Ca8AgPd3 (P422)

This crystal was derived from Ca2Ag (I4/mcm; itself a constructed crystal) by replacing 75% of the Ag by Zn in an ordered pattern, then replacing Zn by Pd.

Method
The geometry is from r2SCAN (500 eV cutoff) under symmetry constraints. Values from the hybrid HSE06, PBEsol and the machine-learned potential PET-MAD-S 1.6 follow a separate relaxation.

Computing times, on virtual CPUs of a shared Intel Xeon server
Method | k-points | One run
r2SCAN | 5×4×4 | 4.7 min on 2 CPUs
PBEsol | 5×4×4 | 3.9 min on 1 CPU
HSE06 | 5×4×4 | 3.1 min on 8 CPUs
PET-MAD-S 1.6 | n/a | 1.2 s on 1 CPU
One run is the wall time to compute the 12-atom cell from scratch, at fixed geometry with those k-points, plus any analysis of its bands, orbitals and charges, which differs between methods.

HSE06 tends to make a metal's bands too wide and its moments too large, so a GGA is often nearer to measurement. The density of states is a broadened average over interpolated bands, and can be 20% or more from the value at the Fermi level itself.

Properties
Property | Method and value
Formation energy (eV/atom) | r2SCAN gives −0.432, HSE06 gives −0.469, PBEsol gives −0.421, PET-MAD-S 1.6 gives −0.429
Volume per atom (Å³) | r2SCAN gives 28.45, HSE06 gives 29.24, PBEsol gives 27.20, PET-MAD-S 1.6 gives 28.48
Bulk modulus (GPa) | PBEsol gives 38, PET-MAD-S 1.6 gives 35
Density of states within 0.4 eV of E_F (states/eV per atom) | r2SCAN gives 0.59, HSE06 gives 0.52, PBEsol gives 0.67
Shear modulus (GPa) | PBEsol gives 15, PET-MAD-S 1.6 gives 15
Debye temperature from elasticity (K) | PBEsol gives 217, PET-MAD-S 1.6 gives 223

It has no band gap in r2SCAN. It has none in HSE06 either.

Stability
At 0 K, r2SCAN finds a vibration that is very soft or unstable, though PBEsol finds no imaginary vibration at the zone centre.

Structure
{"space_group": "P422 (No. 89)", "abc_angstrom": [7.182, 7.182, 6.619], "angles": [90, 90, 90], "sites": [["Ca", "8p", 0.3211, 0.1881, 0.2458], ["Ag", "1b", 0, 0, 0.5], ["Pd", "1c", 0.5, 0.5, 0], ["Pd", "1a", 0, 0, 0], ["Pd", "1d", 0.5, 0.5, 0.5]]}